Relaxed structures from a DFT study of the aqueous cleavage of the In-N bond of InCl2(H2O)-NH2 (a cluster model of InN) by HF; 3 further explicit waters

They can include metastable forms and fragments. Learned potentials proposed many of the starting structures.

The reactants' complex (2 Cl, 1 F, 11 H, 1 In, 1 N and 4 O atoms, singlet), relaxed in B3LYP-D4 in a continuum of water:
20
pbc="F F F"
O -0.78 0.269 -1.344
In 1.134 0.532 -0.148
Cl 1.612 2.574 -1.455
Cl 3.07 0.504 1.388
N 2.067 -0.901 -1.618
F -1.522 -0.245 2.333
O -0.142 1.648 1.361
O 0.266 -1.306 0.89
O -2.924 -0.114 0.148
H -0.97 1.033 -1.913
H -1.617 0.114 -0.801
H 2.166 -1.838 -1.217
H 1.498 -0.993 -2.465
H -2.489 -0.212 1.04
H -0.751 0.987 1.83
H -0.726 2.308 0.952
H 0.925 -1.789 1.414
H 3 -0.593 -1.907
H -0.457 -1.016 1.537
H -3.361 -0.961 -0.026

The products' complex (2 Cl, 1 F, 11 H, 1 In, 1 N and 4 O atoms, singlet), relaxed in B3LYP-D4 in a continuum of water:
20
pbc="F F F"
O 0.404 -1.549 -0.188
In -1.224 -1.033 1.022
Cl -3.471 -1.734 0.43
Cl -0.717 -2.612 2.861
N 1.911 0.732 -0.416
F -1.178 0.629 2.261
O 0.731 2.342 1.573
O -1.35 0.651 -0.592
O -0.4 -0.829 -2.645
H 0.839 -2.355 0.128
H 1.408 -0.196 -0.337
H 1.542 1.38 0.321
H 2.92 0.601 -0.291
H -1.036 -1.445 -3.04
H 0.015 1.738 1.891
H 1.283 2.515 2.35
H -1.16 0.248 -1.479
H 1.741 1.136 -1.342
H -2.217 1.081 -0.661
H -0.04 -1.298 -1.847

An intermediate (2 Cl, 1 F, 11 H, 1 In, 1 N and 4 O atoms, singlet), relaxed in B3LYP-D4 in a continuum of water:
20
pbc="F F F"
O 0.763 1.352 -0.242
In -0.306 -0.339 -1.409
Cl -0.673 1.263 -3.266
Cl -1.258 -2.422 -2.357
N 1.79 -0.845 -2.086
F -2.038 0.2 -0.352
O -2.208 0.817 2.191
O 0.295 -1.536 0.476
O 0.441 0.458 2.272
H 0.346 2.219 -0.371
H 0.739 1.181 0.736
H 2.43 -0.059 -1.945
H 2.167 -1.644 -1.57
H 0.913 0.582 3.109
H -2.195 0.615 1.218
H -2.524 1.731 2.258
H 0.386 -0.939 1.265
H 1.814 -1.084 -3.081
H -0.362 -2.207 0.725
H -0.521 0.658 2.432
